Relaxed surfaces of Au7PdAg4 (P3m1)

Miller indices refer to the conventional cell with roughly a = 5.8 Å, c = 7.1 Å. A slab's termination, or an adsorbate's site, needn't be the most stable one. Unless it was free, the lattice is the bulk crystal's, which may come from another functional.

A (0001) slab (4 Ag, 7 Au and 1 Pd atoms), relaxed in RPBE with the first 4 atoms held:
12
Lattice="5.8982 0 0 -2.9491 5.108 0 0 0 19.3442" pbc="T T F"
Ag 1.472 0.85 9.677
Ag 4.426 0.85 9.677
Pd 0 3.405 9.708
Ag 2.949 3.408 9.677
Au 0 0 7.235
Au -1.471 2.556 7.287
Au 1.471 2.556 7.287
Au 0 5.104 7.287
Au 0 1.705 12.064
Au -1.472 4.255 12.064
Au 1.472 4.255 12.064
Ag 2.949 1.703 12.167

A (0001) slab with CO added as an adsorbate (4 Ag, 7 Au, 1 C, 1 O and 1 Pd atoms), relaxed in RPBE with the first 8 atoms held:
14
Lattice="5.8982 0 0 -2.9491 5.108 0 0 0 19.3442" pbc="T T F"
Au 0 0 5.985
Au -1.471 2.556 6.037
Au 1.471 2.556 6.037
Au 0 5.104 6.037
Ag 1.472 0.85 8.427
Ag 4.426 0.85 8.427
Ag 2.949 3.408 8.427
Pd 0 3.405 8.458
Au -1.469 4.255 10.748
Ag 2.892 1.738 10.835
Au -0.007 1.786 10.902
Au 1.401 4.229 10.898
C 5.224 0.392 12.402
O 5.3 0.348 13.569

A (0001) slab with CO added as an adsorbate (4 Ag, 7 Au, 1 C, 1 O and 1 Pd atoms), relaxed in RPBE with the first 8 atoms held:
14
Lattice="5.8982 0 0 -2.9491 5.108 0 0 0 19.3442" pbc="T T F"
Au 0 0 5.985
Au -1.471 2.556 6.037
Au 1.471 2.556 6.037
Au 0 5.104 6.037
Ag 1.472 0.85 8.427
Ag 4.426 0.85 8.427
Ag 2.949 3.408 8.427
Pd 0 3.405 8.458
Ag 2.949 1.703 10.839
Au 0 1.761 10.839
Au -1.424 4.228 10.839
Au 1.424 4.228 10.839
C 0 0 12.21
O 0 0 13.392

A (0001) slab with CO added as an adsorbate (4 Ag, 7 Au, 1 C, 1 O and 1 Pd atoms), relaxed in RPBE with the first 8 atoms held:
14
Lattice="5.8982 0 0 -2.9491 5.108 0 0 0 19.3442" pbc="T T F"
Au 0 0 5.985
Au -1.471 2.556 6.037
Au 1.471 2.556 6.037
Au 0 5.104 6.037
Ag 1.472 0.85 8.427
Ag 4.426 0.85 8.427
Ag 2.949 3.408 8.427
Pd 0 3.405 8.458
Au 0 1.704 10.834
Au -1.474 4.257 10.833
Au 1.474 4.257 10.833
Ag 2.949 1.704 10.937
C -0.182 1.556 15.531
O 0.272 0.605 15.965
